Relaxed structures from a DFT study of these cases:
- bis(cyclopentadienyl)dimethylhafnium adsorbed on a full inhibitor layer of aniline (bound by aniline + OH* → C6H6N* + H2O; 4.2 per nm²) on amorphous HfO2 with 6.7 OH per nm²
- the reaction [C6H6N]* + HfCp2Me2 → Me* + [C6H6N]Hf(C5H5)2Me (HfCp2Me2 = bis(cyclopentadienyl)dimethylhafnium) at a full inhibitor layer of aniline (bound by aniline + OH* → C6H6N* + H2O; 4.2 per nm²) on amorphous HfO2 with 6.7 OH per nm²
- the reaction O-H* + HfCp2Me2 → O-Hf(C5H5)2Me* + CH4 (HfCp2Me2 = bis(cyclopentadienyl)dimethylhafnium) at a full inhibitor layer of aniline (bound by aniline + OH* → C6H6N* + H2O; 4.2 per nm²) on amorphous HfO2 with 6.7 OH per nm²
- the reaction O-H* + HfCp2Me2 → O-Hf(C5H5)Me2* + CpH (HfCp2Me2 = bis(cyclopentadienyl)dimethylhafnium) at a full inhibitor layer of aniline (bound by aniline + OH* → C6H6N* + H2O; 4.2 per nm²) on amorphous HfO2 with 6.7 OH per nm²
- bis(cyclopentadienyl)dimethylhafnium adsorbed on a full inhibitor layer of aniline (bound by aniline + OH* → C6H6N* + H2O; 4.2 per nm²), less one molecule per cell, on amorphous HfO2 with 6.7 OH per nm²
- the reaction [C6H5N]H* + HfCp2Me2 → [C6H5N]Hf(C5H5)2Me* + CH4 (HfCp2Me2 = bis(cyclopentadienyl)dimethylhafnium) at a full inhibitor layer of aniline (bound by aniline + OH* → C6H6N* + H2O; 4.2 per nm²), less one molecule per cell, on amorphous HfO2 with 6.7 OH per nm²
- the reaction O-H* + HfCp2Me2 → O-Hf(C5H5)2Me* + CH4 (HfCp2Me2 = bis(cyclopentadienyl)dimethylhafnium) at a full inhibitor layer of aniline (bound by aniline + OH* → C6H6N* + H2O; 4.2 per nm²), less one molecule per cell, on amorphous HfO2 with 6.7 OH per nm²
- the reaction O-H* + HfCp2Me2 → O-Hf(C5H5)Me2* + CpH (HfCp2Me2 = bis(cyclopentadienyl)dimethylhafnium) at a full inhibitor layer of aniline (bound by aniline + OH* → C6H6N* + H2O; 4.2 per nm²), less one molecule per cell, on amorphous HfO2 with 6.7 OH per nm²

They can include metastable forms and reference structures, such as a clean host or a free molecule. Learned potentials proposed many of the starting structures, and made any amorphous part.

A slab (C42H55Hf29N5O58), relaxed in r2SCAN+rVV10 with the first 49 atoms held:
189
Lattice="11.0452 0 0 -0.3012 10.8186 0 0 0 35" pbc="T T F"
H 3.936 6.808 6
O 4.147 7.473 6.655
H 0.503 1.544 7.021
H 2.618 3.776 7.005
O 1.034 0.885 7.479
O 1.971 3.436 7.627
H 6.892 8.544 7.691
O 1.544 9.102 7.869
O 9.528 8.735 8.066
Hf 3.057 7.979 8.209
H 4.377 10.627 8.22
O 2.018 6.307 8.3
O 4.565 9.685 8.311
O 6.901 8.257 8.61
Hf -0.088 9.996 8.559
O 10.165 4.413 8.75
Hf 2.333 1.742 8.914
O 4.261 1.958 8.916
Hf 1.026 4.792 8.981
H 6.879 6.044 8.958
O 9.872 0.572 9.287
O 6.962 5.309 9.578
O 7.571 2.533 9.751
Hf 8.725 8.243 9.782
O 1.72 0.124 9.932
Hf 5.617 9.168 10.042
O 1.548 3.061 10.13
Hf 8.717 4.309 10.109
O 3.958 7.954 10.117
Hf 5.618 2.347 10.356
O 9.403 6.454 10.389
O 10.53 9.066 10.431
O 5.564 0.263 10.567
Hf 8.797 1.012 10.78
O 7.66 9.826 10.836
O 0.983 5.385 10.872
O 5.046 4.194 10.951
O 6.887 7.56 10.973
O 9.74 2.813 11.216
Hf 6.206 5.764 11.69
O 1.466 8.172 11.661
Hf 0.733 10.249 11.7
Hf -0.152 6.857 11.828
Hf 0.517 3.438 11.92
O 7.726 4.499 11.956
O 4.279 2.079 12.061
O 6.846 1.814 12.203
Hf 3.387 7.977 12.179
O 5.192 9.052 12.168
O 9.959 0.186 12.266
O 0.998 1.493 12.345
O 4.176 6.125 12.349
Hf 5.156 0.294 12.645
O 10.275 5.034 12.58
O 2.791 10.182 12.554
Hf 4.043 3.954 12.814
O 9.4 8.109 12.788
Hf 7.38 8.699 12.752
O 2.072 4.035 13.163
O 6.747 6.895 13.474
O 6.698 10.464 13.509
Hf 7.47 3.156 13.573
O 5.801 4.343 13.613
O 0.431 9.918 13.723
O 0.371 6.866 13.907
Hf 10.776 1.073 13.985
O -0.053 3.153 14.193
O 8.847 1.757 14.298
O 2.996 8.097 14.265
O 4.46 0.03 14.563
Hf 10.228 5.142 14.559
Hf 10.144 8.618 14.748
O 3.869 2.822 14.818
O 8.279 4.704 14.824
Hf 2.227 10.067 14.767
O 7.937 8.76 14.864
O 6.488 1.905 14.958
H 5.665 5.014 14.994
O 1.585 1.236 15.062
Hf 1.874 3.344 15.109
Hf 7.899 0.159 15.171
O 3.225 5.255 15.221
Hf 7.475 6.675 15.371
Hf 1.882 6.8 15.379
O 9.617 10.546 15.385
O 9.483 6.824 15.59
O 0.747 5.022 15.793
O 0.936 8.63 15.839
Hf 4.847 1.484 15.914
O 5.793 5.438 15.913
O 6.526 0.14 16.726
H 7.496 3.609 16.685
N 3.063 10.666 16.842
Hf 4.163 4.866 17.027
H 0.706 0.227 17.08
H 3.818 10.045 17.142
O 2.55 3.475 17.161
N 6.917 7.499 17.233
N 2.749 6.703 17.432
H 5.929 7.405 17.444
H 3.486 7.409 17.503
H 6.343 10.439 17.542
H 9.53 7.924 17.597
N 5.119 2.88 17.687
C 7.532 3.328 17.727
C 1.285 0.561 17.929
H 2.145 3.001 17.899
H 9.623 3.753 17.907
C 2.663 0.315 17.974
H 0.477 5.44 17.99
C 7.493 8.344 18.159
C 8.887 8.516 18.235
H 4.42 2.577 18.369
C 6.365 2.916 18.376
C 8.729 3.413 18.425
H 6.087 5.931 18.62
C 1.968 6.855 18.608
N 5.12 5.643 18.742
C 0.798 6.107 18.781
H 10.628 1.403 18.905
C 0.65 1.228 18.969
C 3.35 0.654 19.15
H 5.628 8.864 19.121
C 6.703 9.044 19.1
H 4.41 0.419 19.23
C 9.452 9.351 19.185
H 10.532 9.429 19.227
H 3.279 8.303 19.508
C 2.365 7.725 19.626
C 6.438 2.564 19.726
H 2.87 4.577 19.716
C 8.792 3.077 19.775
C 0.063 6.217 19.955
C 7.281 9.886 20.043
C 1.36 1.64 20.094
C 4.87 5.333 20.062
H 10.194 5.645 20.061
C 8.66 10.057 20.085
C 2.711 1.319 20.188
H 5.537 2.269 20.253
H 9.725 3.159 20.319
C 7.64 2.642 20.415
C 3.656 4.737 20.45
H 6.773 6.023 20.794
C 1.634 7.817 20.802
H 6.646 10.397 20.756
H 9.109 10.713 20.822
H 0.865 2.169 20.9
C 0.48 7.063 20.976
H 3.273 1.605 21.069
C 5.828 5.564 21.069
H 3.547 10.099 21.271
H 7.665 2.375 21.466
H 1.976 8.472 21.596
C 3.415 4.392 21.772
H -0.095 7.144 21.89
H 2.453 3.967 22.037
C 4.338 10.02 21.998
H 4.651 7.821 22.145
C 5.586 5.198 22.382
H 1.352 10.649 22.351
H 5.069 1.338 22.536
C 4.924 8.819 22.452
C 5.279 0.285 22.662
C 4.378 4.61 22.752
H 6.347 5.386 23.132
C 5.916 9.152 23.398
C 1.528 10.751 23.411
C 5.957 10.558 23.524
H 2.869 1.905 23.564
H 4.18 4.361 23.788
H 2.742 7.187 23.9
H 6.519 8.45 23.955
C 2.464 1.029 24.05
H 6.901 0.297 24.187
H 0.649 8.885 24.248
C 1.14 9.832 24.412
Hf 3.665 9.875 24.375
C 3.265 7.698 24.716
H 4.212 7.165 24.855
C 2.463 0.781 25.441
H 2.664 7.56 25.622
C 1.539 10.353 25.662
H 2.89 1.419 26.2
C 4.76 10.261 26.291
H 5.412 0.472 26.418
H 5.643 9.616 26.361
H 1.418 9.866 26.618
H 4.116 10.038 27.148

A slab (C42H55Hf29N5O58), relaxed in r2SCAN+rVV10 with the first 49 atoms held:
189
Lattice="11.0452 0 0 -0.3012 10.8186 0 0 0 35" pbc="T T F"
H 3.936 6.808 6
O 4.147 7.473 6.655
H 0.503 1.544 7.021
H 2.618 3.776 7.005
O 1.034 0.885 7.479
O 1.971 3.436 7.627
H 6.892 8.544 7.691
O 1.544 9.102 7.869
O 9.528 8.735 8.066
Hf 3.057 7.979 8.209
H 4.377 10.627 8.22
O 2.018 6.307 8.3
O 4.565 9.685 8.311
O 6.901 8.257 8.61
Hf -0.088 9.996 8.559
O 10.165 4.413 8.75
Hf 2.333 1.742 8.914
O 4.261 1.958 8.916
Hf 1.026 4.792 8.981
H 6.879 6.044 8.958
O 9.872 0.572 9.287
O 6.962 5.309 9.578
O 7.571 2.533 9.751
Hf 8.725 8.243 9.782
O 1.72 0.124 9.932
Hf 5.617 9.168 10.042
O 1.548 3.061 10.13
Hf 8.717 4.309 10.109
O 3.958 7.954 10.117
Hf 5.618 2.347 10.356
O 9.403 6.454 10.389
O 10.53 9.066 10.431
O 5.564 0.263 10.567
Hf 8.797 1.012 10.78
O 7.66 9.826 10.836
O 0.983 5.385 10.872
O 5.046 4.194 10.951
O 6.887 7.56 10.973
O 9.74 2.813 11.216
Hf 6.206 5.764 11.69
O 1.466 8.172 11.661
Hf 0.733 10.249 11.7
Hf -0.152 6.857 11.828
Hf 0.517 3.438 11.92
O 7.726 4.499 11.956
O 4.279 2.079 12.061
O 6.846 1.814 12.203
Hf 3.387 7.977 12.179
O 5.192 9.052 12.168
O 9.963 0.188 12.263
O 4.177 6.126 12.35
O 1.005 1.494 12.352
Hf 5.154 0.294 12.648
O 10.277 5.036 12.581
O 2.789 10.181 12.555
Hf 4.045 3.955 12.814
O 9.399 8.108 12.79
Hf 7.379 8.697 12.754
O 2.072 4.04 13.158
O 6.746 6.892 13.474
O 6.697 10.461 13.509
Hf 7.475 3.155 13.567
O 5.805 4.341 13.611
O 0.434 9.919 13.725
O 0.369 6.87 13.909
Hf 10.775 1.072 13.987
O -0.055 3.153 14.19
O 8.849 1.756 14.299
O 2.998 8.1 14.266
O 4.452 0.032 14.563
Hf 10.23 5.145 14.562
Hf 10.143 8.616 14.749
O 3.869 2.824 14.805
O 8.284 4.702 14.821
Hf 2.222 10.07 14.778
O 6.488 1.905 14.943
O 7.934 8.755 14.869
H 5.68 4.98 15.001
O 1.573 1.234 15.089
Hf 1.872 3.342 15.101
Hf 7.9 0.156 15.171
O 3.228 5.257 15.22
Hf 7.472 6.663 15.37
Hf 1.884 6.801 15.379
O 9.617 10.542 15.38
O 9.483 6.825 15.6
O 0.752 5.018 15.79
O 0.942 8.634 15.843
Hf 4.852 1.491 15.909
O 5.805 5.401 15.923
H 7.518 3.463 16.6
O 6.522 0.155 16.715
N 3.109 10.674 16.859
Hf 4.155 4.848 17.02
H 3.88 10.041 17.082
H 0.842 0.524 17.242
O 2.546 3.454 17.152
N 6.87 7.478 17.221
N 2.735 6.679 17.434
H 5.91 7.265 17.47
H 3.489 7.366 17.512
H 9.43 8.174 17.542
H 6.307 10.436 17.522
N 5.135 2.867 17.689
C 7.559 3.284 17.663
H 2.236 2.844 17.837
H 9.658 3.691 17.777
H 0.457 5.417 18.032
C 2.812 0.273 18.065
C 1.466 0.658 18.117
C 7.366 8.391 18.12
C 8.732 8.722 18.164
C 8.765 3.422 18.337
H 4.46 2.569 18.398
C 6.392 2.958 18.359
C 1.889 6.932 18.545
N 5.089 5.636 18.74
H 6.085 5.83 18.683
C 0.718 6.192 18.742
H 5.471 8.734 19.089
C 6.517 9.032 19.052
C 9.212 9.658 19.064
H 10.276 9.854 19.083
H 4.623 0.111 19.224
C 3.575 0.402 19.24
C 0.926 1.196 19.283
H 10.926 1.486 19.288
H 3.112 8.519 19.312
C 2.208 7.937 19.459
H 2.768 4.598 19.573
C 6.472 2.758 19.739
C 8.835 3.239 19.716
C -0.096 6.455 19.836
C 7.009 9.98 19.943
C 8.359 10.313 19.948
H 10.036 5.884 19.963
C 4.72 5.407 20.053
H 9.775 3.367 20.242
H 5.57 2.54 20.302
C 3.024 0.917 20.404
C 1.696 1.334 20.432
C 7.68 2.899 20.408
C 3.478 4.827 20.364
C 1.39 8.195 20.548
H 9.038 0.24 20.638
H 6.335 10.465 20.64
C 0.233 7.452 20.748
H 6.554 6.143 20.904
C 5.586 5.699 21.122
H 1.658 8.994 21.231
H 3.643 1.005 21.29
H 1.269 1.75 21.338
H 7.701 2.755 21.482
H 10.627 7.662 21.588
H 4.376 9.127 21.586
C 3.112 4.577 21.679
H 2.133 4.157 21.883
H 5.681 1.112 22.079
C 5.224 5.425 22.429
C 4.625 8.819 22.592
C 3.982 4.868 22.724
H 6.825 9.145 22.685
H 7.071 0.758 23.088
C 6.022 1.076 23.119
H 3.311 2.18 23.188
H 5.909 5.674 23.232
C 5.918 8.824 23.172
H 1.687 10.651 23.16
H 2.66 8.172 23.401
H 5.993 2.108 23.487
C 3.719 8.318 23.548
H 3.693 4.681 23.751
C 2.472 0.282 24.014
C 3.153 1.521 24.028
C 5.805 8.337 24.49
Hf 4.556 10.518 24.457
C 4.441 8.038 24.73
H 6.609 8.229 25.199
C 3.633 1.739 25.336
C 2.222 10.561 25.326
H 1.786 9.627 25.645
H 4.239 2.574 25.655
H 4.028 7.653 25.651
H 6.94 10.571 25.932
C 3.239 0.647 26.14
C 5.904 10.766 26.232
H 6.165 0.966 26.631
H 5.686 10.088 27.064
H 3.474 0.513 27.184

A slab (C42H55Hf29N5O58), relaxed in r2SCAN+rVV10 with the first 49 atoms held:
189
Lattice="11.0452 0 0 -0.3012 10.8186 0 0 0 35" pbc="T T F"
H 3.936 6.808 6
O 4.147 7.473 6.655
H 0.503 1.544 7.021
H 2.618 3.776 7.005
O 1.034 0.885 7.479
O 1.971 3.436 7.627
H 6.892 8.544 7.691
O 1.544 9.102 7.869
O 9.528 8.735 8.066
Hf 3.057 7.979 8.209
H 4.377 10.627 8.22
O 2.018 6.307 8.3
O 4.565 9.685 8.311
O 6.901 8.257 8.61
Hf -0.088 9.996 8.559
O 10.165 4.413 8.75
Hf 2.333 1.742 8.914
O 4.261 1.958 8.916
Hf 1.026 4.792 8.981
H 6.879 6.044 8.958
O 9.872 0.572 9.287
O 6.962 5.309 9.578
O 7.571 2.533 9.751
Hf 8.725 8.243 9.782
O 1.72 0.124 9.932
Hf 5.617 9.168 10.042
O 1.548 3.061 10.13
Hf 8.717 4.309 10.109
O 3.958 7.954 10.117
Hf 5.618 2.347 10.356
O 9.403 6.454 10.389
O 10.53 9.066 10.431
O 5.564 0.263 10.567
Hf 8.797 1.012 10.78
O 7.66 9.826 10.836
O 0.983 5.385 10.872
O 5.046 4.194 10.951
O 6.887 7.56 10.973
O 9.74 2.813 11.216
Hf 6.206 5.764 11.69
O 1.466 8.172 11.661
Hf 0.733 10.249 11.7
Hf -0.152 6.857 11.828
Hf 0.517 3.438 11.92
O 7.726 4.499 11.956
O 4.279 2.079 12.061
O 6.846 1.814 12.203
Hf 3.387 7.977 12.179
O 5.192 9.052 12.168
O 9.965 0.185 12.261
O 1.003 1.494 12.347
O 4.178 6.126 12.349
Hf 5.149 0.292 12.647
O 10.275 5.035 12.579
O 2.792 10.183 12.556
Hf 4.046 3.956 12.813
O 9.399 8.11 12.788
Hf 7.379 8.696 12.754
O 2.075 4.037 13.157
O 6.746 6.889 13.471
O 6.696 10.462 13.506
Hf 7.473 3.153 13.569
O 5.804 4.34 13.613
O 0.435 9.918 13.725
O 0.372 6.869 13.906
Hf 10.777 1.072 13.983
O -0.052 3.152 14.189
O 8.851 1.755 14.291
O 2.996 8.102 14.267
O 4.453 0.033 14.569
Hf 10.232 5.142 14.558
Hf 10.141 8.617 14.75
O 3.873 2.828 14.824
O 8.285 4.693 14.829
Hf 2.222 10.074 14.781
O 7.933 8.752 14.867
O 6.494 1.909 14.954
H 5.677 4.979 15.002
O 1.58 1.235 15.073
Hf 1.875 3.346 15.102
Hf 7.9 0.158 15.166
O 3.225 5.259 15.214
Hf 7.475 6.649 15.364
Hf 1.881 6.805 15.382
O 9.616 10.544 15.376
O 9.484 6.819 15.583
O 0.751 5.021 15.785
O 0.94 8.636 15.844
Hf 4.855 1.486 15.919
O 5.804 5.401 15.923
O 6.529 0.149 16.714
H 7.502 3.474 16.706
N 3.1 10.69 16.872
Hf 4.146 4.847 17.015
H 3.851 10.04 17.113
H 0.844 0.608 17.178
O 2.525 3.475 17.158
N 6.936 7.45 17.242
N 2.735 6.671 17.437
H 5.958 7.318 17.477
H 3.482 7.365 17.52
H 9.535 7.981 17.547
H 6.343 10.451 17.533
N 5.096 2.849 17.716
H 2.209 2.849 17.827
C 7.516 3.275 17.768
H 9.608 3.693 17.953
H 0.481 5.375 18.04
C 2.774 0.293 18.068
C 1.44 0.721 18.073
C 7.491 8.361 18.107
C 8.876 8.602 18.141
H 4.399 2.54 18.397
C 6.331 2.929 18.424
C 8.701 3.406 18.48
H 6.092 5.843 18.604
C 1.907 6.887 18.574
N 5.102 5.641 18.715
C 0.749 6.128 18.771
C 6.688 9.091 19.013
C 9.418 9.555 18.986
H 10.492 9.688 18.995
H 5.623 8.863 19.066
C 0.876 1.275 19.219
H 10.887 1.6 19.184
H 4.526 0.042 19.302
C 3.492 0.381 19.273
H 3.139 8.454 19.378
C 2.238 7.863 19.516
H 2.869 4.553 19.709
C 6.37 2.702 19.804
C 7.242 10.061 19.843
C 8.607 10.314 19.825
C 8.733 3.193 19.855
C -0.044 6.346 19.891
H 10.095 5.763 20.017
C 4.793 5.486 20.052
H 5.451 2.468 20.332
C 2.913 0.905 20.422
C 1.604 1.377 20.398
H 9.656 3.315 20.411
H 9.336 0.257 20.464
C 7.559 2.838 20.508
C 3.594 4.871 20.455
H 6.594 10.628 20.498
C 1.443 8.075 20.633
H 6.626 6.353 20.765
C 0.297 7.313 20.831
C 5.685 5.893 21.059
H 3.491 0.945 21.338
H 1.158 1.798 21.291
H 1.726 8.841 21.346
H 7.558 2.693 21.583
H 5.347 8.926 21.597
H 10.712 7.485 21.696
C 3.302 4.682 21.797
H 2.363 4.215 22.071
H 7.646 8.191 22.227
H 6.103 0.701 22.264
C 5.392 5.688 22.397
C 4.873 9.483 22.391
C 5.418 0.02 22.747
H 8.192 10.764 22.732
C 4.198 5.084 22.783
H 6.103 6.009 23.151
C 7.883 8.606 23.196
H 3.528 7.959 23.28
C 3.9 8.972 23.278
C 8.171 9.97 23.462
C 4.584 0.338 23.844
H 3.969 4.933 23.832
C 3.542 10.002 24.176
H 4.546 1.287 24.356
C 7.982 7.899 24.416
H 7.808 6.844 24.559
Hf 6.009 9.471 24.608
C 8.446 10.097 24.842
H 2.849 9.91 24.999
H 5.113 6.793 25.137
H 8.983 0.194 25.363
C 8.321 8.82 25.43
C 5.237 7.7 25.736
H 6.561 1.104 26.084
H 4.253 7.93 26.161
C 6.243 0.085 26.327
H 8.43 8.593 26.48
H 5.908 7.449 26.565
H 5.224 0.158 26.722
H 6.59 10.556 27.139

A slab (C42H55Hf29N5O58), relaxed in r2SCAN+rVV10 with the first 49 atoms held:
189
Lattice="11.0452 0 0 -0.3012 10.8186 0 0 0 35" pbc="T T F"
H 3.936 6.808 6
O 4.147 7.473 6.655
H 0.503 1.544 7.021
H 2.618 3.776 7.005
O 1.034 0.885 7.479
O 1.971 3.436 7.627
H 6.892 8.544 7.691
O 1.544 9.102 7.869
O 9.528 8.735 8.066
Hf 3.057 7.979 8.209
H 4.377 10.627 8.22
O 2.018 6.307 8.3
O 4.565 9.685 8.311
O 6.901 8.257 8.61
Hf -0.088 9.996 8.559
O 10.165 4.413 8.75
Hf 2.333 1.742 8.914
O 4.261 1.958 8.916
Hf 1.026 4.792 8.981
H 6.879 6.044 8.958
O 9.872 0.572 9.287
O 6.962 5.309 9.578
O 7.571 2.533 9.751
Hf 8.725 8.243 9.782
O 1.72 0.124 9.932
Hf 5.617 9.168 10.042
O 1.548 3.061 10.13
Hf 8.717 4.309 10.109
O 3.958 7.954 10.117
Hf 5.618 2.347 10.356
O 9.403 6.454 10.389
O 10.53 9.066 10.431
O 5.564 0.263 10.567
Hf 8.797 1.012 10.78
O 7.66 9.826 10.836
O 0.983 5.385 10.872
O 5.046 4.194 10.951
O 6.887 7.56 10.973
O 9.74 2.813 11.216
Hf 6.206 5.764 11.69
O 1.466 8.172 11.661
Hf 0.733 10.249 11.7
Hf -0.152 6.857 11.828
Hf 0.517 3.438 11.92
O 7.726 4.499 11.956
O 4.279 2.079 12.061
O 6.846 1.814 12.203
Hf 3.387 7.977 12.179
O 5.192 9.052 12.168
O 9.965 0.188 12.262
O 1.003 1.494 12.351
O 4.176 6.125 12.351
Hf 5.156 0.294 12.645
O 10.278 5.034 12.584
O 2.79 10.184 12.554
Hf 4.044 3.957 12.814
O 9.397 8.11 12.797
Hf 7.375 8.689 12.761
O 2.072 4.026 13.155
O 6.746 6.888 13.475
O 6.699 10.458 13.511
Hf 7.482 3.153 13.566
O 5.808 4.335 13.607
O 0.435 9.92 13.725
O 0.372 6.868 13.904
Hf 10.777 1.07 13.986
O -0.052 3.152 14.196
O 8.852 1.753 14.296
O 3.003 8.108 14.263
O 4.455 0.044 14.561
Hf 10.237 5.145 14.565
O 3.877 2.833 14.821
O 8.29 4.699 14.822
Hf 10.145 8.616 14.753
Hf 2.225 10.078 14.776
O 7.924 8.747 14.892
O 6.497 1.908 14.954
H 5.711 4.96 14.968
O 1.579 1.233 15.084
Hf 1.874 3.343 15.102
Hf 7.899 0.157 15.172
O 3.217 5.258 15.178
Hf 7.481 6.658 15.385
Hf 1.891 6.806 15.363
O 9.614 10.54 15.381
O 9.496 6.824 15.598
O 0.757 5.017 15.801
O 0.941 8.638 15.838
Hf 4.856 1.493 15.915
O 5.824 5.384 15.897
H 7.575 3.515 16.65
O 6.528 0.153 16.72
N 3.119 10.677 16.856
Hf 4.175 4.851 16.97
O 2.582 3.446 17.147
H 3.886 10.039 17.082
H 0.838 0.46 17.244
N 6.917 7.366 17.283
N 2.824 6.737 17.368
H 3.556 7.451 17.385
H 6.311 10.41 17.512
H 9.457 8.1 17.59
N 5.172 2.903 17.681
C 7.6 3.279 17.703
H 6.059 6.968 17.651
H 2.173 2.987 17.893
H 9.703 3.645 17.868
C 2.82 0.291 18.058
C 1.465 0.64 18.108
H 0.657 5.363 18.078
C 7.391 8.332 18.142
C 8.755 8.668 18.19
H 4.479 2.595 18.368
C 6.418 2.94 18.366
C 8.799 3.359 18.401
C 2.035 6.949 18.526
C 0.91 6.154 18.775
C 4.859 5.591 18.982
H 5.473 8.75 19.036
C 6.528 9.017 19.027
C 9.227 9.618 19.079
H 10.292 9.81 19.113
H 4.64 0.196 19.207
C 3.588 0.472 19.222
H 3.195 8.614 19.23
C 0.926 1.213 19.256
H 10.918 1.473 19.26
H 5.871 5.29 19.268
H 4.671 6.598 19.362
C 2.336 7.979 19.42
H 4.169 4.936 19.552
C 6.473 2.675 19.738
C 8.848 3.095 19.765
C 0.101 6.415 19.873
C 7.011 9.976 19.911
C 8.365 10.287 19.944
H 10.25 5.821 20.025
H 5.558 2.453 20.278
H 9.784 3.172 20.309
C 3.036 1.024 20.372
C 1.702 1.42 20.392
C 7.675 2.746 20.424
C 1.536 8.222 20.527
H 9.044 0.215 20.631
H 6.322 10.479 20.582
H 7.098 7.004 20.708
C 0.408 7.443 20.757
H 7.918 5.452 20.929
H 1.788 9.038 21.196
H 3.65 1.158 21.256
H 1.283 1.873 21.282
H 2.673 5.462 21.254
C 7.684 6.407 21.411
H 7.685 2.54 21.487
H 4.948 5.365 21.481
H 8.63 6.941 21.551
H 10.813 7.645 21.607
H 4.859 8.183 21.685
H 0.492 4.672 22.02
C 2.617 4.809 22.121
N 5.037 4.936 22.406
H 7.284 9.021 22.46
H 8.988 4.093 22.603
C 1.38 4.365 22.564
C 5.255 8.137 22.69
C 3.801 4.464 22.805
C 6.54 8.57 23.098
Hf 6.565 6.043 23.308
C 8.487 4.387 23.511
H 6.818 2.927 23.678
C 1.267 3.559 23.693
H 3.626 7.116 23.807
C 4.606 7.572 23.807
C 3.672 3.643 23.942
H 0.296 3.227 24.042
C 7.353 3.774 24.079
H 9.67 6.165 24.141
C 8.847 5.49 24.325
C 2.429 3.201 24.371
H 4.564 3.347 24.48
C 6.688 8.267 24.466
C 5.495 7.63 24.905
H 7.558 8.478 25.069
C 6.99 4.511 25.233
H 2.368 2.57 25.251
C 7.933 5.555 25.394
H 6.163 4.301 25.895
H 5.291 7.278 25.905
H 7.935 6.285 26.188

A slab (C25H36Hf28N4O58), relaxed in r2SCAN+rVV10 with the first 49 atoms held:
151
Lattice="11.0452 0 0 -0.3012 10.8186 0 0 0 35" pbc="T T F"
H 3.936 6.808 6
O 4.147 7.473 6.655
H 0.503 1.544 7.021
H 2.618 3.776 7.005
O 1.034 0.885 7.479
O 1.971 3.436 7.627
H 6.892 8.544 7.691
O 1.544 9.102 7.869
O 9.528 8.735 8.066
Hf 3.057 7.979 8.209
H 4.377 10.627 8.22
O 2.018 6.307 8.3
O 4.565 9.685 8.311
O 6.901 8.257 8.61
Hf -0.088 9.996 8.559
O 10.165 4.413 8.75
Hf 2.333 1.742 8.914
O 4.261 1.958 8.916
Hf 1.026 4.792 8.981
H 6.879 6.044 8.958
O 9.872 0.572 9.287
O 6.962 5.309 9.578
O 7.571 2.533 9.751
Hf 8.725 8.243 9.782
O 1.72 0.124 9.932
Hf 5.617 9.168 10.042
O 1.548 3.061 10.13
Hf 8.717 4.309 10.109
O 3.958 7.954 10.117
Hf 5.618 2.347 10.356
O 9.403 6.454 10.389
O 10.53 9.066 10.431
O 5.564 0.263 10.567
Hf 8.797 1.012 10.78
O 7.66 9.826 10.836
O 0.983 5.385 10.872
O 5.046 4.194 10.951
O 6.887 7.56 10.973
O 9.74 2.813 11.216
Hf 6.206 5.764 11.69
O 1.466 8.172 11.661
Hf 0.733 10.249 11.7
Hf -0.152 6.857 11.828
Hf 0.517 3.438 11.92
O 7.726 4.499 11.956
O 4.279 2.079 12.061
O 6.846 1.814 12.203
Hf 3.387 7.977 12.179
O 5.192 9.052 12.168
O 9.965 0.188 12.261
O 4.176 6.126 12.35
O 1.004 1.493 12.35
Hf 5.152 0.293 12.646
O 10.276 5.035 12.583
O 2.791 10.185 12.557
Hf 4.046 3.957 12.814
O 9.396 8.112 12.796
Hf 7.374 8.69 12.761
O 2.073 4.031 13.152
O 6.745 6.889 13.477
O 6.698 10.459 13.514
Hf 7.48 3.153 13.567
O 5.808 4.336 13.609
O 0.435 9.919 13.723
O 0.37 6.869 13.904
Hf 10.777 1.071 13.984
O -0.051 3.152 14.191
O 8.851 1.751 14.297
O 3.003 8.105 14.262
O 4.456 0.04 14.567
Hf 10.234 5.145 14.563
O 3.876 2.826 14.81
O 8.287 4.697 14.824
Hf 10.144 8.615 14.751
Hf 2.221 10.077 14.776
O 7.923 8.747 14.892
O 6.498 1.908 14.958
H 5.701 4.963 14.984
O 1.579 1.232 15.081
Hf 1.876 3.347 15.096
Hf 7.899 0.155 15.174
O 3.218 5.252 15.184
Hf 7.478 6.658 15.387
Hf 1.892 6.801 15.362
O 9.615 10.54 15.378
O 9.492 6.822 15.593
O 0.756 5.016 15.795
O 0.943 8.64 15.836
Hf 4.855 1.495 15.912
O 5.816 5.387 15.909
O 6.523 0.149 16.725
H 7.563 3.503 16.651
N 3.111 10.686 16.864
Hf 4.169 4.853 16.99
O 2.579 3.443 17.142
H 3.879 10.051 17.093
H 0.847 0.539 17.229
N 6.928 7.37 17.288
N 2.794 6.717 17.377
H 3.517 7.44 17.415
H 9.462 8.153 17.526
H 6.306 10.405 17.515
N 5.165 2.896 17.69
C 7.587 3.297 17.711
H 6.079 6.966 17.669
H 2.183 2.945 17.869
H 9.68 3.712 17.876
C 2.814 0.305 18.062
C 1.468 0.694 18.102
H 0.67 5.27 18.079
C 7.41 8.337 18.142
C 8.765 8.709 18.142
H 4.473 2.583 18.375
C 6.409 2.954 18.378
C 8.779 3.422 18.412
C 1.977 6.915 18.519
C 0.88 6.081 18.765
C 4.855 5.615 18.993
C 9.244 9.677 19.009
H 10.304 9.896 19.001
H 5.52 8.696 19.121
C 6.564 8.993 19.066
H 4.615 0.141 19.233
C 3.572 0.45 19.237
C 0.931 1.272 19.248
H 10.932 1.565 19.244
H 3.067 8.628 19.215
H 5.88 5.343 19.263
H 4.665 6.628 19.352
C 2.224 7.971 19.398
H 4.202 4.979 19.624
C 6.465 2.72 19.755
C 8.825 3.206 19.785
C 0.048 6.326 19.851
C 7.056 9.964 19.932
C 8.398 10.325 19.903
H 10.226 5.694 20.004
H 5.552 2.475 20.288
H 9.754 3.323 20.332
C 3.022 1.004 20.385
C 1.701 1.442 20.395
C 7.659 2.849 20.449
C 1.395 8.204 20.485
H 9.08 0.265 20.575
H 6.382 10.443 20.635
C 0.297 7.384 20.717
H 1.604 9.042 21.141
H 3.633 1.101 21.277
H 1.276 1.891 21.284
H 7.672 2.68 21.52
H 10.677 7.578 21.549
